Relaxed point defects in CuTaO3 (C2/m)

Each is one defect in a periodic cell, named by the atoms that it adds and removes. Nearby atoms may have rearranged, and its site needn't be the most stable one. Unless it was free, the lattice is the bulk crystal's, which may come from another functional.

Ta in place of one O atom (Cu16O47Ta17, charge +1), loosely relaxed in r2SCAN:
80
Lattice="0.0259 -8.5337 -6.7617 -0.0259 -8.5337 6.7617 -9.4973 0 -6.7638" pbc="T T T"
O -8.298 -8.568 -10.425
Ta -9.451 -10.311 -10.254
O -6.034 -9.885 -9.554
O -5.966 -7.211 -9.2
Ta -7.411 -5.842 -8.561
O -8.602 -10.155 -8.443
Ta -7.192 -8.679 -8.439
Cu -6.882 -12.875 -8.162
Cu -2.031 -8.441 -8.145
Cu -9.298 -7.369 -7.039
O -6.305 -8.958 -6.863
O -7.537 -4.55 -6.945
Cu -4.866 -11.427 -6.76
Cu -9.467 -15.688 -6.727
Cu -4.567 -5.674 -6.705
O -7.758 -12.96 -6.565
O -2.984 -8.342 -6.618
Cu -7.442 -8.644 -5.479
Cu -2.728 -12.73 -5.383
Cu -7.464 -17.015 -5.301
O -0.945 -9.908 -5.169
O -5.615 -5.715 -5.174
O -5.655 -2.93 -5.206
Ta -7.086 -4.33 -5.068
O -5.7 -14.261 -5.044
O -5.695 -11.458 -5.042
O -0.817 -7.098 -5.049
Ta -7.139 -12.824 -4.87
Ta -2.32 -8.414 -4.935
O -8.288 -2.955 -4.405
O -8.219 -5.679 -4.261
O -8.32 -11.466 -4.125
O -3.573 -9.803 -4.098
O -3.454 -7.097 -4.059
O -8.277 -8.559 -3.807
O -3.549 -4.266 -3.771
O -8.16 -14.145 -3.673
O -3.57 -12.786 -3.744
Ta -9.497 -6.849 -3.507
Ta -4.676 -11.06 -3.353
Ta -4.758 -5.962 -3.357
Ta -4.796 -2.526 -3.41
Ta -4.761 -14.488 -3.292
Ta -0.075 -6.952 -3.081
O -6.082 -4.296 -3.082
O -1.243 -8.663 -2.969
O -6.032 -12.9 -2.856
O -1.216 -11.491 -2.765
O -1.189 -14.194 -2.698
O -5.965 -7.258 -2.698
O -1.303 -2.874 -2.672
O -1.303 -5.642 -2.511
O -6.068 -10.098 -2.442
Ta -2.268 -12.824 -1.834
Ta -7.154 -8.495 -1.824
Ta -2.425 -4.22 -1.813
O -8.617 -9.979 -1.651
O -8.632 -7.158 -1.673
O -3.753 -14.21 -1.601
O -3.746 -11.399 -1.627
O -3.933 -5.611 -1.596
O -3.961 -2.847 -1.641
Cu -2.056 -8.548 -1.336
Cu -7.003 -11.497 -1.227
O -1.652 -12.776 -0.135
Cu -0.025 -9.94 -0.05
O -6.594 -8.429 -0.107
O -1.785 -4.115 -0.124
Cu -4.666 -11.484 -0.005
Cu -0.064 -1.273 -0.043
O -3.088 -8.466 0.128
Cu -4.828 -5.589 0.057
Cu -2.638 -12.784 1.389
O -0.952 -9.937 1.587
O -0.896 -7.181 1.555
Ta -2.452 -8.486 1.821
O -3.551 -9.901 2.605
O -3.548 -7.139 2.667
Ta -0.081 -10.244 3.323
O -1.245 -8.529 3.734

Ta in place of one O atom (Cu16O47Ta17, charge +3), loosely relaxed in r2SCAN:
80
Lattice="0.0259 -8.5337 -6.7617 -0.0259 -8.5337 6.7617 -9.4973 0 -6.7638" pbc="T T T"
Cu -7.466 -8.444 -12.025
O -8.297 -8.516 -10.352
Ta -9.471 -10.281 -10.293
O -5.943 -9.783 -9.629
O -6.129 -7.054 -9.013
Ta -7.476 -5.726 -8.527
O -8.585 -10.143 -8.417
Ta -7.104 -8.873 -8.42
Cu -6.871 -12.891 -8.161
Cu -9.067 -7.419 -6.987
O -6.273 -9.368 -6.873
O -7.602 -4.516 -6.947
Cu -4.953 -11.35 -6.783
Cu -9.474 -15.654 -6.748
Cu -4.536 -5.641 -6.688
O -7.74 -13.001 -6.561
O -3.016 -8.306 -6.649
Cu -7.374 -8.813 -5.486
Cu -2.755 -12.715 -5.381
O -0.948 -9.86 -5.171
O -5.612 -5.686 -5.169
O -5.653 -2.917 -5.232
O -0.833 -7.051 -5.065
O -5.704 -14.297 -5.003
O -5.698 -11.5 -4.999
Ta -2.369 -8.401 -4.969
Ta -7.088 -4.326 -5.029
Ta -7.156 -12.843 -4.858
O -8.267 -2.914 -4.37
O -8.225 -5.672 -4.28
O -8.314 -11.452 -4.141
O -3.574 -9.808 -4.136
O -3.453 -7.082 -4.061
O -3.627 -12.848 -3.755
O -8.251 -8.569 -3.83
O -3.538 -4.247 -3.78
O -8.244 -14.109 -3.668
Ta -9.495 -6.86 -3.515
Ta -4.719 -2.539 -3.488
Ta -4.674 -11.051 -3.356
Ta -4.692 -14.527 -3.317
Ta -4.758 -5.946 -3.346
Ta -0.179 -6.898 -3.145
O -6.087 -4.268 -3.094
O -1.259 -8.614 -2.967
O -6.102 -12.973 -2.807
O -1.204 -11.467 -2.766
O -1.199 -14.191 -2.748
O -5.951 -7.236 -2.678
O -1.295 -2.91 -2.679
O -6.044 -10.082 -2.452
O -1.337 -5.668 -2.388
Ta -2.247 -12.832 -1.826
Ta -7.155 -8.484 -1.834
O -8.609 -9.988 -1.653
O -8.637 -7.15 -1.7
Ta -2.461 -4.162 -1.737
O -3.985 -2.81 -1.656
O -3.742 -14.219 -1.602
O -3.728 -11.416 -1.65
O -3.946 -5.566 -1.582
Cu -2.062 -16.962 -1.405
Cu -2.113 -8.56 -1.361
Cu -6.976 -11.499 -1.269
O -1.609 -12.8 -0.141
O -6.666 -8.438 -0.098
O -1.762 -3.977 -0.083
Cu -0.077 -1.245 -0.058
Cu -4.65 -11.492 -0.023
Cu -0.027 -9.969 -0.043
O -3.135 -8.463 0.107
Cu -4.839 -5.576 0.08
Cu -2.614 -12.79 1.379
O -0.858 -7.207 1.496
O -0.952 -9.957 1.576
Ta -2.382 -8.513 1.745
O -3.484 -9.931 2.563
O -3.551 -7.232 2.722
Ta -0.075 -10.255 3.35
O -1.223 -8.532 3.718

Ta in place of one O atom (Cu16O47Ta17, charge +5), loosely relaxed in r2SCAN:
80
Lattice="0.0259 -8.5337 -6.7617 -0.0259 -8.5337 6.7617 -9.4973 0 -6.7638" pbc="T T T"
O -6.094 -9.794 -9.977
O -5.931 -7.154 -9.336
O -8.523 -9.992 -8.606
Ta -7.048 -8.553 -8.628
O -8.56 -7.27 -8.473
Cu -6.851 -12.696 -8.161
Cu -2.125 -8.487 -8.141
Cu -6.781 -4.294 -8.138
O -6.416 -8.8 -6.963
Cu -9.429 -9.925 -6.864
Cu -9.422 -7.311 -6.769
Cu -4.769 -11.423 -6.737
Cu -4.723 -5.656 -6.693
O -7.739 -12.723 -6.601
O -3.146 -8.424 -6.649
O -7.636 -4.379 -6.567
Cu -7.381 -8.675 -5.414
O -5.665 -2.725 -5.21
Ta -6.984 -1.223 -5.159
O -5.809 -14.38 -5.096
O -5.654 -11.437 -5.102
O -0.923 -9.851 -5.15
O -0.975 -7.089 -5.057
Ta -2.466 -8.49 -4.99
O -5.651 -5.682 -5.045
Ta -7.16 -12.752 -4.893
Ta -7.169 -4.447 -4.829
Cu -7.284 -15.909 -4.566
O -8.22 -2.573 -4.431
O -8.31 -14.206 -4.076
O -8.305 -11.466 -4.066
O -3.459 -9.931 -4.129
O -3.515 -7.169 -3.984
O -8.384 -5.59 -4.024
O -3.539 -12.869 -3.776
O -3.567 -4.234 -3.774
O -8.211 -8.568 -3.73
Ta -4.679 -14.526 -3.404
Ta -4.704 -11.125 -3.371
Ta -4.578 -2.566 -3.363
Ta -0.226 -10.314 -3.338
Ta -0.15 -6.715 -3.304
Ta -4.74 -5.974 -3.252
O -5.955 -12.823 -3.005
O -1.105 -8.573 -2.967
O -6.005 -4.167 -3.031
O -1.263 -11.635 -2.717
O -1.33 -2.875 -2.659
O -1.307 -14.266 -2.575
O -5.97 -9.925 -2.626
O -6.007 -7.126 -2.457
O -1.29 -5.565 -2.463
Ta -7.156 -8.602 -1.917
Ta -2.406 -12.924 -1.678
O -3.858 -14.27 -1.58
O -3.765 -11.44 -1.641
O -8.658 -9.963 -1.627
O -8.619 -7.21 -1.566
Ta -2.361 -4.144 -1.633
O -3.871 -2.709 -1.585
O -3.858 -5.513 -1.54
Cu -2.03 -8.579 -1.358
O -1.6 -12.865 -0.065
Cu -4.69 -11.56 -0.029
O -6.66 -8.929 -0.045
O -1.563 -3.985 -0.03
Cu -0.081 -1.354 -0.028
Cu -0.031 -15.713 0.075
O -3.117 -8.528 0.074
Cu -4.82 -5.562 0.08
Cu -2.671 -12.815 1.383
Cu -2.659 -4.234 1.385
O -0.867 -9.924 1.571
O -0.856 -7.169 1.628
Ta -2.347 -8.517 1.711
O -3.449 -9.921 2.596
O -3.508 -7.206 2.612
Ta -0.073 -10.269 3.369
Ta -0.092 -6.89 3.486
O -1.251 -8.562 3.774

Ta in place of one O atom (Cu16O47Ta17, charge +7), loosely relaxed in r2SCAN:
80
Lattice="0.0259 -8.5337 -6.7617 -0.0259 -8.5337 6.7617 -9.4973 0 -6.7638" pbc="T T T"
O -6.191 -9.634 -10.131
O -5.96 -7.153 -9.41
O -8.442 -9.915 -8.635
Ta -7.048 -8.423 -8.522
O -8.556 -7.183 -8.499
Cu -6.861 -12.591 -8.176
Cu -2.144 -8.553 -8.118
Cu -6.803 -4.302 -8.132
O -6.323 -8.616 -6.894
Cu -9.37 -9.899 -6.84
Cu -9.431 -7.292 -6.786
Cu -4.775 -11.329 -6.677
Cu -4.741 -5.718 -6.706
O -7.683 -12.614 -6.578
O -3.158 -8.545 -6.62
O -7.681 -4.42 -6.574
Cu -7.286 -15.698 -5.446
Cu -7.364 -8.639 -5.387
O -5.703 -2.745 -5.35
O -5.729 -14.266 -5.153
O -0.899 -9.883 -5.092
O -1.008 -7.108 -5.065
Ta -6.923 -1.364 -5.134
O -5.689 -11.343 -5.036
Ta -2.477 -8.542 -4.964
O -5.66 -5.701 -5.043
Ta -7.126 -12.72 -4.863
Ta -7.226 -4.533 -4.835
O -8.22 -2.626 -4.39
O -8.197 -14.466 -4.263
O -8.404 -5.69 -4.056
O -3.449 -9.945 -4.05
O -3.517 -7.185 -3.976
O -8.39 -11.645 -3.929
O -3.554 -12.854 -3.762
O -3.619 -4.179 -3.808
O -8.177 -8.616 -3.685
Ta -4.666 -14.54 -3.442
Ta -4.713 -11.126 -3.29
Ta -0.227 -10.35 -3.284
Ta -0.174 -6.668 -3.347
Ta -4.732 -5.989 -3.272
Ta -4.604 -2.591 -3.285
O -6.056 -4.097 -3.073
O -5.957 -12.82 -2.987
O -1.029 -8.54 -2.964
O -1.354 -14.268 -2.655
O -1.223 -11.651 -2.597
O -1.254 -5.447 -2.569
O -1.36 -2.796 -2.564
O -5.933 -9.912 -2.428
O -6.024 -7.093 -2.448
Ta -7.175 -8.561 -1.895
O -3.879 -14.319 -1.596
Ta -2.414 -12.992 -1.645
O -3.702 -11.462 -1.613
O -8.615 -9.953 -1.56
O -8.665 -7.192 -1.571
O -3.83 -5.484 -1.586
Ta -2.341 -4.121 -1.589
O -3.872 -2.681 -1.544
Cu -1.982 -8.602 -1.371
Cu -0.187 -15.651 -0.002
O -1.59 -13.114 -0.04
Cu -4.65 -11.649 -0.047
Cu -4.736 -5.457 0.047
O -1.529 -4.06 0.006
Cu -0.049 -1.361 0.031
O -3.063 -8.642 0.061
O -6.79 -8.617 0.181
Cu -2.675 -12.89 1.384
Cu -2.649 -4.233 1.412
O -0.826 -9.971 1.611
O -0.866 -7.238 1.616
Ta -2.357 -8.59 1.722
O -3.527 -9.949 2.602
O -3.52 -7.239 2.571
Ta -0.053 -10.295 3.416
Ta -0.156 -6.934 3.48
O -1.27 -8.599 3.792

Ta in place of one O atom (Cu16O47Ta17, charge -1), loosely relaxed in r2SCAN:
80
Lattice="0.0259 -8.5337 -6.7617 -0.0259 -8.5337 6.7617 -9.4973 0 -6.7638" pbc="T T T"
O -8.275 -8.595 -10.436
Ta -9.467 -10.299 -10.193
Ta -9.45 -6.926 -9.752
O -6.003 -9.825 -9.572
O -5.991 -7.204 -9.367
Ta -7.203 -8.569 -8.465
Ta -7.402 -5.806 -8.483
O -8.609 -10.15 -8.449
Cu -6.873 -12.827 -8.144
Cu -2.024 -8.46 -8.123
Cu -9.274 -7.331 -7.016
O -6.348 -9.189 -6.903
O -7.614 -4.496 -6.888
Cu -5.018 -11.239 -6.825
Cu -9.489 -9.881 -6.806
Cu -4.701 -5.719 -6.771
Cu -9.452 -15.718 -6.703
O -2.976 -8.347 -6.596
O -7.748 -12.969 -6.549
Cu -7.428 -8.72 -5.507
Cu -7.474 -17.054 -5.321
O -0.949 -9.92 -5.156
O -5.634 -5.711 -5.151
O -5.677 -2.928 -5.208
O -5.626 -14.207 -5.092
O -5.712 -11.441 -5.029
O -0.808 -7.093 -5.035
Ta -7.121 -4.306 -5.038
Ta -2.268 -8.398 -4.922
Ta -7.149 -12.876 -4.835
O -8.313 -2.952 -4.377
O -8.22 -5.678 -4.204
O -8.325 -11.501 -4.092
O -3.557 -9.807 -4.084
O -3.46 -7.119 -4.038
O -8.085 -14.251 -3.783
O -3.546 -12.777 -3.753
O -8.255 -8.566 -3.811
O -3.559 -4.268 -3.784
Ta -9.501 -6.858 -3.487
Ta -4.677 -11.078 -3.387
Ta -4.749 -5.955 -3.381
Ta -4.815 -2.504 -3.391
Ta -4.763 -14.508 -3.322
O -6.087 -4.262 -3.071
O -6.009 -12.901 -2.873
O -1.219 -8.651 -2.949
O -1.196 -14.205 -2.683
O -1.233 -11.512 -2.743
O -5.968 -7.235 -2.674
O -1.318 -2.848 -2.683
O -1.339 -5.633 -2.55
O -6.061 -10.099 -2.445
Ta -2.3 -12.837 -1.826
Ta -7.137 -8.505 -1.839
Ta -2.407 -4.24 -1.847
O -8.632 -7.181 -1.658
O -3.764 -14.242 -1.617
O -3.768 -11.425 -1.617
O -8.615 -9.986 -1.642
O -3.942 -5.586 -1.613
O -3.974 -2.825 -1.65
Cu -2.024 -8.529 -1.312
Cu -7.034 -11.501 -1.234
O -1.66 -12.801 -0.131
O -6.591 -8.459 -0.115
O -1.783 -4.122 -0.144
Cu -4.689 -11.518 -0.002
Cu -4.788 -5.463 0.035
Cu -0.062 -1.289 -0.028
O -3.093 -8.459 0.13
Cu -2.657 -12.806 1.38
Cu -2.729 -4.186 1.373
O -0.93 -9.933 1.594
O -0.879 -7.184 1.569
Ta -2.44 -8.504 1.819
O -3.544 -9.912 2.577
O -3.506 -7.143 2.665
Ta -0.062 -10.252 3.331
O -1.239 -8.539 3.752

Ta in place of one O atom (Cu16O47Ta17, charge -3), loosely relaxed in r2SCAN:
80
Lattice="0.0259 -8.5337 -6.7617 -0.0259 -8.5337 6.7617 -9.4973 0 -6.7638" pbc="T T T"
Ta -9.455 -10.009 -10.388
Ta -9.444 -7.034 -10.272
O -5.977 -9.967 -9.586
O -5.884 -7.073 -9.221
Ta -7.313 -8.553 -8.954
O -8.761 -9.898 -8.518
O -8.675 -7.103 -8.451
Cu -6.803 -12.698 -8.165
Cu -2.185 -8.449 -8.155
Cu -6.842 -4.397 -8.124
O -6.764 -8.755 -7.107
Cu -4.711 -11.47 -6.766
Cu -9.488 -7.184 -6.764
Cu -9.488 -15.725 -6.704
O -7.765 -12.684 -6.652
O -3.25 -8.406 -6.694
Cu -4.67 -5.651 -6.696
O -7.877 -4.477 -6.651
Cu -9.137 -1.152 -6.38
Cu -7.533 -8.617 -5.492
O -1.253 -10.004 -5.247
O -1.065 -7.119 -5.215
O -5.619 -2.92 -5.208
O -5.702 -14.264 -5.09
O -5.615 -11.43 -5.117
O -5.645 -5.75 -5.086
Ta -2.494 -8.53 -5.034
Ta -7.14 -4.342 -4.996
Ta -7.175 -12.757 -4.937
Ta -6.987 -1.207 -4.815
Cu -7.092 -15.729 -4.643
O -8.376 -14.064 -4.253
O -8.215 -11.361 -4.076
O -3.686 -9.822 -4.107
O -8.131 -2.916 -4.12
O -3.608 -7.201 -4.046
O -8.227 -5.653 -4.042
O -3.5 -12.765 -3.742
O -8.231 -8.545 -3.715
O -3.47 -4.367 -3.75
Ta -4.641 -2.649 -3.361
Ta -4.771 -11.081 -3.341
Ta -9.443 -6.868 -3.334
Ta -4.82 -6.055 -3.273
Ta -4.681 -14.482 -3.221
O -1.376 -8.533 -3.073
O -5.986 -12.826 -2.982
O -5.956 -4.282 -3.02
O -1.156 -11.46 -2.767
O -1.196 -2.941 -2.659
O -1.164 -14.222 -2.566
O -1.23 -5.752 -2.64
O -6.06 -9.983 -2.492
O -6.004 -7.248 -2.411
Ta -2.187 -12.683 -1.897
Ta -2.249 -4.413 -1.883
O -3.752 -14.146 -1.561
O -3.783 -11.373 -1.647
O -8.679 -9.917 -1.554
Ta -7.142 -8.647 -1.602
O -3.865 -5.677 -1.581
O -3.795 -2.904 -1.625
O -8.547 -7.175 -1.529
Cu -2.143 -8.498 -1.406
O -1.666 -12.621 -0.141
Cu -0.07 -9.85 -0.064
O -1.727 -4.392 -0.138
Cu -4.696 -11.586 -0.047
O -6.471 -8.855 0.127
Cu -4.763 -5.567 0.06
O -3.033 -8.448 0.164
Cu -2.641 -12.831 1.366
Cu -2.678 -4.262 1.381
O -0.9 -9.901 1.65
O -0.878 -7.132 1.684
Ta -2.384 -8.506 1.854
O -3.492 -9.934 2.606
O -3.513 -7.161 2.708
Ta -0.013 -10.227 3.413
O -1.242 -8.542 3.816

Ta in place of one O atom (Cu16O47Ta17, charge +2, atomic moments summing to 0.7 μB), loosely relaxed in r2SCAN:
80
Lattice="0.0259 -8.5337 -6.7617 -0.0259 -8.5337 6.7617 -9.4973 0 -6.7638" pbc="T T T"
O -8.3 -8.546 -10.391
Ta -9.461 -10.301 -10.285
O -5.977 -9.803 -9.619
O -6.027 -7.088 -9.083
Ta -7.469 -5.808 -8.537
O -8.593 -10.138 -8.437
Ta -7.149 -8.776 -8.442
Cu -6.875 -12.886 -8.158
Cu -9.173 -7.37 -6.994
O -6.296 -9.264 -6.895
O -7.563 -4.523 -6.945
Cu -4.968 -11.329 -6.792
Cu -9.48 -15.675 -6.739
Cu -4.537 -5.65 -6.694
O -3.004 -8.326 -6.634
O -7.727 -12.994 -6.549
Cu -7.405 -8.764 -5.505
Cu -2.744 -12.714 -5.386
Cu -7.483 -16.993 -5.284
O -0.957 -9.891 -5.171
O -5.607 -5.699 -5.171
O -5.655 -2.922 -5.222
O -0.833 -7.086 -5.056
Ta -7.086 -4.332 -5.056
O -5.691 -14.286 -5.021
O -5.703 -11.482 -5.011
Ta -2.356 -8.414 -4.95
Ta -7.148 -12.843 -4.84
O -8.277 -2.935 -4.391
O -8.22 -5.68 -4.274
O -8.321 -11.463 -4.13
O -3.585 -9.813 -4.115
O -3.457 -7.093 -4.052
O -3.597 -12.82 -3.751
O -8.254 -8.566 -3.828
O -3.547 -4.252 -3.775
O -8.22 -14.133 -3.661
Ta -9.497 -6.854 -3.509
Ta -4.761 -2.525 -3.455
Ta -4.755 -5.946 -3.351
Ta -4.691 -14.513 -3.325
Ta -4.685 -11.066 -3.347
Ta -0.15 -6.926 -3.107
O -6.087 -4.274 -3.087
O -1.256 -8.644 -2.97
O -6.063 -12.955 -2.829
O -1.202 -11.481 -2.758
O -1.188 -14.187 -2.723
O -5.956 -7.238 -2.681
O -1.307 -2.888 -2.683
O -1.337 -5.645 -2.453
O -6.061 -10.096 -2.436
Ta -2.25 -12.826 -1.815
Ta -7.151 -8.486 -1.836
Ta -2.454 -4.177 -1.769
O -8.617 -9.98 -1.652
O -8.64 -7.158 -1.689
O -3.985 -2.815 -1.651
O -3.732 -14.212 -1.602
O -3.728 -11.41 -1.636
O -3.943 -5.576 -1.584
Cu -2.061 -16.968 -1.396
Cu -2.08 -8.551 -1.347
Cu -6.986 -11.484 -1.219
O -1.614 -12.786 -0.125
Cu -0.019 -9.949 -0.052
O -6.64 -8.434 -0.105
O -1.769 -4.019 -0.105
Cu -4.65 -11.492 -0.012
Cu -0.076 -1.26 -0.05
O -3.121 -8.468 0.11
Cu -4.831 -5.553 0.073
Cu -2.622 -12.785 1.389
O -0.884 -7.195 1.528
O -0.942 -9.948 1.576
Ta -2.4 -8.523 1.765
O -3.506 -9.927 2.571
O -3.534 -7.205 2.702
Ta -0.072 -10.25 3.348
O -1.228 -8.534 3.727

Ta in place of one O atom (Cu16O47Ta17, charge +4, atomic moments summing to 0.8 μB), loosely relaxed in r2SCAN:
80
Lattice="0.0259 -8.5337 -6.7617 -0.0259 -8.5337 6.7617 -9.4973 0 -6.7638" pbc="T T T"
O -6.09 -9.797 -9.95
O -5.905 -7.13 -9.305
O -8.531 -9.965 -8.583
Ta -7.064 -8.532 -8.63
O -8.557 -7.235 -8.462
Cu -6.84 -12.733 -8.163
Cu -2.133 -8.483 -8.138
Cu -6.781 -4.348 -8.144
O -6.448 -8.78 -6.954
Cu -9.438 -9.909 -6.861
Cu -4.772 -11.411 -6.76
Cu -9.422 -7.291 -6.761
Cu -4.697 -5.657 -6.696
O -7.731 -12.721 -6.606
O -3.153 -8.423 -6.642
O -7.681 -4.494 -6.604
Cu -7.393 -8.669 -5.394
O -0.98 -9.888 -5.164
O -5.729 -2.818 -5.202
O -5.777 -14.331 -5.088
O -5.638 -11.415 -5.106
O -0.979 -7.08 -5.071
O -5.629 -5.724 -5.051
Ta -2.461 -8.491 -4.984
Ta -7.022 -1.153 -5.047
Ta -7.152 -12.73 -4.897
Ta -7.166 -4.461 -4.878
Cu -7.262 -15.822 -4.503
O -8.208 -2.72 -4.389
O -8.332 -14.135 -4.071
O -8.285 -11.42 -4.088
O -3.487 -9.901 -4.106
O -3.507 -7.175 -3.97
O -8.339 -5.632 -4.013
O -3.526 -12.838 -3.771
O -3.555 -4.263 -3.787
O -8.221 -8.569 -3.71
Ta -4.661 -14.507 -3.385
Ta -4.711 -11.109 -3.358
Ta -0.141 -10.307 -3.401
Ta -4.598 -2.609 -3.434
Ta -0.134 -6.725 -3.321
Ta -4.766 -6.006 -3.25
O -5.948 -12.813 -3.004
O -1.083 -8.567 -2.997
O -5.995 -4.222 -3.028
O -1.211 -11.612 -2.731
O -1.335 -2.885 -2.689
O -1.286 -14.254 -2.573
O -5.994 -9.943 -2.597
O -1.287 -5.576 -2.476
O -6.003 -7.171 -2.433
Ta -7.171 -8.625 -1.855
Ta -2.365 -12.874 -1.702
Ta -2.378 -4.156 -1.671
O -3.821 -14.236 -1.582
O -3.764 -11.422 -1.625
O -8.681 -9.979 -1.622
O -8.619 -7.216 -1.553
O -3.901 -2.729 -1.635
O -3.857 -5.531 -1.547
Cu -1.997 -8.575 -1.378
O -1.583 -12.818 -0.077
O -1.596 -3.989 -0.06
Cu -4.727 -11.561 -0.027
O -6.706 -8.941 -0.001
Cu -0.115 -1.363 -0.028
Cu -0.023 -15.725 0.084
O -3.084 -8.498 0.057
Cu -4.806 -5.546 0.077
Cu -2.657 -12.817 1.373
Cu -2.67 -4.198 1.377
O -0.878 -9.916 1.568
O -0.86 -7.161 1.637
Ta -2.353 -8.51 1.711
O -3.477 -9.93 2.55
O -3.508 -7.199 2.614
Ta -0.078 -10.261 3.367
Ta -0.076 -6.888 3.486
O -1.262 -8.562 3.774

Ta in place of one O atom (Cu16O47Ta17, charge +6, atomic moments summing to 0.6 μB), loosely relaxed in r2SCAN:
80
Lattice="0.0259 -8.5337 -6.7617 -0.0259 -8.5337 6.7617 -9.4973 0 -6.7638" pbc="T T T"
O -6.129 -9.713 -10.052
O -5.951 -7.158 -9.431
O -8.468 -9.96 -8.58
Ta -7.041 -8.481 -8.591
O -8.546 -7.217 -8.525
Cu -6.851 -12.625 -8.165
Cu -2.138 -8.545 -8.119
Cu -6.791 -4.33 -8.134
O -6.373 -8.653 -6.936
Cu -9.374 -9.92 -6.822
Cu -9.421 -7.303 -6.802
Cu -4.759 -11.345 -6.69
Cu -4.728 -5.697 -6.712
O -7.698 -12.597 -6.582
O -3.157 -8.551 -6.622
O -7.677 -4.465 -6.585
Cu -7.322 -15.685 -5.424
Cu -7.362 -8.637 -5.388
O -5.721 -14.248 -5.152
O -5.744 -2.743 -5.241
O -0.925 -9.894 -5.102
O -1.008 -7.115 -5.076
O -5.641 -5.709 -5.053
Ta -7.041 -1.298 -5.083
O -5.667 -11.335 -5.041
Ta -2.477 -8.542 -4.962
Ta -7.121 -12.7 -4.873
Ta -7.193 -4.511 -4.852
O -8.252 -2.688 -4.404
O -8.216 -14.382 -4.263
O -3.465 -9.929 -4.033
O -3.52 -7.187 -3.985
O -8.369 -5.669 -4.039
O -8.348 -11.579 -3.943
O -3.547 -12.833 -3.751
O -3.59 -4.216 -3.805
O -8.17 -8.599 -3.678
Ta -4.67 -14.535 -3.438
Ta -0.142 -6.691 -3.365
Ta -4.718 -11.12 -3.28
Ta -0.199 -10.324 -3.29
Ta -4.737 -5.99 -3.269
Ta -4.604 -2.596 -3.338
O -5.955 -12.818 -2.991
O -1.053 -8.544 -2.968
O -6.024 -4.161 -3.044
O -1.341 -14.249 -2.662
O -1.234 -11.616 -2.607
O -1.233 -5.482 -2.569
O -1.343 -2.811 -2.584
O -5.949 -9.917 -2.417
O -6.017 -7.11 -2.434
Ta -7.174 -8.56 -1.87
Ta -2.411 -12.962 -1.662
O -3.868 -14.307 -1.604
O -3.742 -11.465 -1.581
O -8.629 -9.941 -1.553
O -8.661 -7.18 -1.57
O -3.815 -5.519 -1.582
Ta -2.345 -4.143 -1.628
O -3.884 -2.717 -1.576
Cu -1.989 -8.592 -1.366
O -1.585 -13.08 -0.058
Cu -0.178 -15.654 -0.002
Cu -4.715 -11.597 -0.005
Cu -4.731 -5.465 0.047
O -1.563 -4.076 -0.018
Cu -0.067 -1.352 0.032
O -3.073 -8.611 0.066
O -6.814 -8.614 0.194
Cu -2.676 -12.905 1.368
Cu -2.654 -4.221 1.414
O -0.826 -9.957 1.615
O -0.847 -7.226 1.611
Ta -2.351 -8.571 1.72
O -3.483 -9.961 2.589
O -3.508 -7.226 2.574
Ta -0.052 -10.275 3.417
Ta -0.132 -6.905 3.47
O -1.26 -8.578 3.792

Ta in place of one O atom (Cu16O47Ta17, charge -2, atomic moments summing to 0.8 μB), loosely relaxed in r2SCAN:
80
Lattice="0.0259 -8.5337 -6.7617 -0.0259 -8.5337 6.7617 -9.4973 0 -6.7638" pbc="T T T"
Ta -9.447 -9.985 -10.385
Ta -9.478 -6.993 -10.266
O -5.979 -9.933 -9.657
O -5.894 -7.067 -9.205
Ta -7.287 -8.576 -8.878
O -8.749 -9.899 -8.499
O -8.631 -7.099 -8.472
Cu -6.809 -12.712 -8.166
Cu -2.174 -8.456 -8.147
Cu -6.831 -4.387 -8.121
O -6.729 -8.8 -7.081
Cu -4.716 -11.466 -6.767
Cu -9.473 -7.205 -6.782
O -3.245 -8.407 -6.69
Cu -4.659 -5.635 -6.691
O -7.756 -12.713 -6.643
O -7.841 -4.457 -6.633
Cu -9.187 -1.165 -6.419
Cu -7.511 -8.67 -5.465
O -1.241 -9.993 -5.235
O -1.054 -7.11 -5.208
O -5.651 -2.895 -5.219
O -5.69 -14.269 -5.076
O -5.619 -11.431 -5.118
O -5.643 -5.742 -5.085
Ta -2.497 -8.531 -5.029
Ta -7.149 -4.367 -4.958
Ta -7.158 -12.765 -4.932
Ta -7 -1.173 -4.865
Cu -7.075 -15.728 -4.57
O -8.353 -14.081 -4.214
O -8.223 -11.381 -4.081
O -3.682 -9.823 -4.118
O -8.123 -2.896 -4.148
O -3.594 -7.193 -4.04
O -8.239 -5.672 -4.043
O -3.484 -4.353 -3.761
O -3.493 -12.768 -3.739
O -8.236 -8.559 -3.714
Ta -4.628 -2.65 -3.371
Ta -4.762 -11.087 -3.343
Ta -9.475 -6.879 -3.324
Ta -4.815 -6.054 -3.273
Ta -4.67 -14.484 -3.204
O -1.373 -8.522 -3.065
O -5.973 -12.824 -2.977
O -5.958 -4.274 -3.021
O -1.121 -11.463 -2.772
O -1.214 -2.95 -2.663
O -1.178 -14.221 -2.575
O -1.255 -5.759 -2.616
O -6.061 -9.986 -2.519
O -6.009 -7.243 -2.432
Ta -2.179 -12.663 -1.898
Ta -2.268 -4.398 -1.861
Ta -7.157 -8.652 -1.654
O -3.738 -14.141 -1.553
O -3.769 -11.359 -1.648
O -8.687 -9.93 -1.564
O -3.879 -5.657 -1.577
O -3.809 -2.88 -1.632
O -8.56 -7.18 -1.542
Cu -2.145 -8.503 -1.401
O -1.658 -12.611 -0.143
Cu -0.086 -9.873 -0.058
O -1.715 -4.366 -0.131
Cu -0.017 -15.713 0.038
Cu -4.695 -11.562 -0.049
O -6.519 -8.872 0.088
Cu -4.766 -5.568 0.069
O -3.05 -8.444 0.159
Cu -2.644 -12.821 1.36
Cu -2.673 -4.258 1.384
O -0.912 -9.91 1.649
O -0.87 -7.147 1.666
Ta -2.388 -8.502 1.841
O -3.492 -9.942 2.593
O -3.512 -7.172 2.719
Ta -0.023 -10.247 3.405
O -1.245 -8.549 3.812
